Relaxed surfaces of ZnHfO3 (R3c)

Miller indices refer to the conventional cell with roughly a = 5.3 Å, c = 14.2 Å. A slab's termination, or an adsorbate's site, needn't be the most stable one. Unless it was free, the lattice is the bulk crystal's, which may come from another functional.

A (11-20) slab (6 Hf, 18 O and 6 Zn atoms), relaxed in r2SCAN with the first 10 atoms held:
30
Lattice="5.6663 0 0 0.7412 7.7113 0 0 0 22.3238" pbc="T T F"
O 2.022 3.171 10.141
O 3.777 0.424 10.3
O 6.029 5.769 10.403
Hf 0.018 0.012 11.162
Zn 3.414 2.181 11.162
Hf 0.389 3.867 11.162
Zn 3.785 6.036 11.162
O 5.659 1.914 11.921
O 4.148 4.28 12.024
O 2.393 7.027 12.182
O 5.049 7.008 7.512
O 1.251 4.177 7.746
O 2.713 1.913 7.826
Zn 6.103 5.76 8.359
Zn 0.676 2.261 8.536
Hf 2.901 0.046 8.574
Hf 3.034 3.817 8.565
O 3.218 5.75 9.248
O 0.893 0.463 9.367
O 4.843 3.192 9.484
O 5.214 7.048 12.84
O 1.264 4.319 12.956
O 2.847 1.894 13.076
Hf 3.272 3.902 13.75
Zn 1.047 6.117 13.788
Hf 3.404 7.673 13.759
Zn 5.732 1.904 13.965
O 3.084 5.769 14.498
O 0.88 0.321 14.577
O 4.678 3.152 14.812

A (11-20) slab with F added as an adsorbate (1 F, 6 Hf, 18 O and 6 Zn atoms, net moment 1 μB), relaxed in r2SCAN with the first 17 atoms held:
31
Lattice="5.6663 0 0 0.7412 7.7113 0 0 0 22.3238" pbc="T T F"
O 5.049 7.008 6.262
O 1.251 4.177 6.496
O 2.713 1.913 6.576
Zn 6.103 5.76 7.109
Hf 2.901 0.046 7.324
Zn 0.676 2.261 7.286
Hf 3.034 3.817 7.315
O 3.218 5.75 7.998
O 0.893 0.463 8.117
O 4.843 3.192 8.234
O 2.022 3.171 8.891
O 3.777 0.424 9.05
O 6.029 5.769 9.153
Hf 0.018 0.012 9.912
Zn 3.414 2.181 9.912
Hf 0.389 3.867 9.912
Zn 3.785 6.036 9.912
O 5.536 1.936 10.537
O 4.123 4.297 10.712
O 2.453 7.104 10.84
O 5.22 6.983 11.597
O 1.259 4.391 11.695
O 2.824 1.938 11.826
Hf 3.255 3.889 12.427
Zn 1.098 6.185 12.504
Hf 2.744 0.041 12.564
O 2.933 5.758 13.183
O 0.867 0.263 13.319
Zn 5.444 1.708 13.438
O 4.662 3.309 13.61
F 3.842 0.523 14.161

A (11-20) slab with F added as an adsorbate (1 F, 6 Hf, 18 O and 6 Zn atoms, net moment 1 μB), relaxed in r2SCAN with the first 17 atoms held:
31
Lattice="5.6663 0 0 0.7412 7.7113 0 0 0 22.3238" pbc="T T F"
O 5.049 7.008 6.262
O 1.251 4.177 6.496
O 2.713 1.913 6.576
Zn 6.103 5.76 7.109
Hf 2.901 0.046 7.324
Zn 0.676 2.261 7.286
Hf 3.034 3.817 7.315
O 3.218 5.75 7.998
O 0.893 0.463 8.117
O 4.843 3.192 8.234
O 2.022 3.171 8.891
O 3.777 0.424 9.05
O 6.029 5.769 9.153
Hf 0.018 0.012 9.912
Zn 3.414 2.181 9.912
Hf 0.389 3.867 9.912
Zn 3.785 6.036 9.912
O 5.529 1.937 10.575
O 4.076 4.334 10.769
O 2.517 7.211 10.841
O 5.257 7.04 11.568
O 1.119 3.925 11.802
O 3.041 1.966 11.881
Hf 3.025 4.061 12.408
Hf 2.755 0.014 12.594
Zn 5.819 2.238 12.56
Zn 0.831 6.792 13.09
O 2.609 5.854 13.2
O 1.056 0.779 13.332
O 4.317 2.986 13.533
F 4.826 7.332 14.119

A (11-20) slab (6 Hf, 18 O and 6 Zn atoms), relaxed in r2SCAN with the first 17 atoms held:
30
Lattice="5.6663 0 0 0.7412 7.7113 0 0 0 22.3238" pbc="T T F"
O 5.049 7.008 6.262
O 1.251 4.177 6.496
O 2.713 1.913 6.576
Zn 6.103 5.76 7.109
Hf 2.901 0.046 7.324
Zn 0.676 2.261 7.286
Hf 3.034 3.817 7.315
O 3.218 5.75 7.998
O 0.893 0.463 8.117
O 4.843 3.192 8.234
O 2.022 3.171 8.891
O 3.777 0.424 9.05
O 6.029 5.769 9.153
Hf 0.018 0.012 9.912
Zn 3.414 2.181 9.912
Hf 0.389 3.867 9.912
Zn 3.785 6.036 9.912
O 5.588 1.922 10.651
O 4.129 4.294 10.716
O 2.466 7.108 10.819
O 5.246 7.051 11.624
O 1.253 4.32 11.704
O 2.839 1.931 11.825
Hf 3.276 3.926 12.459
Hf 3.408 7.704 12.455
Zn 1.053 6.123 12.563
Zn 5.746 1.95 12.7
O 3.032 5.798 13.197
O 0.901 0.366 13.292
O 4.691 3.21 13.532
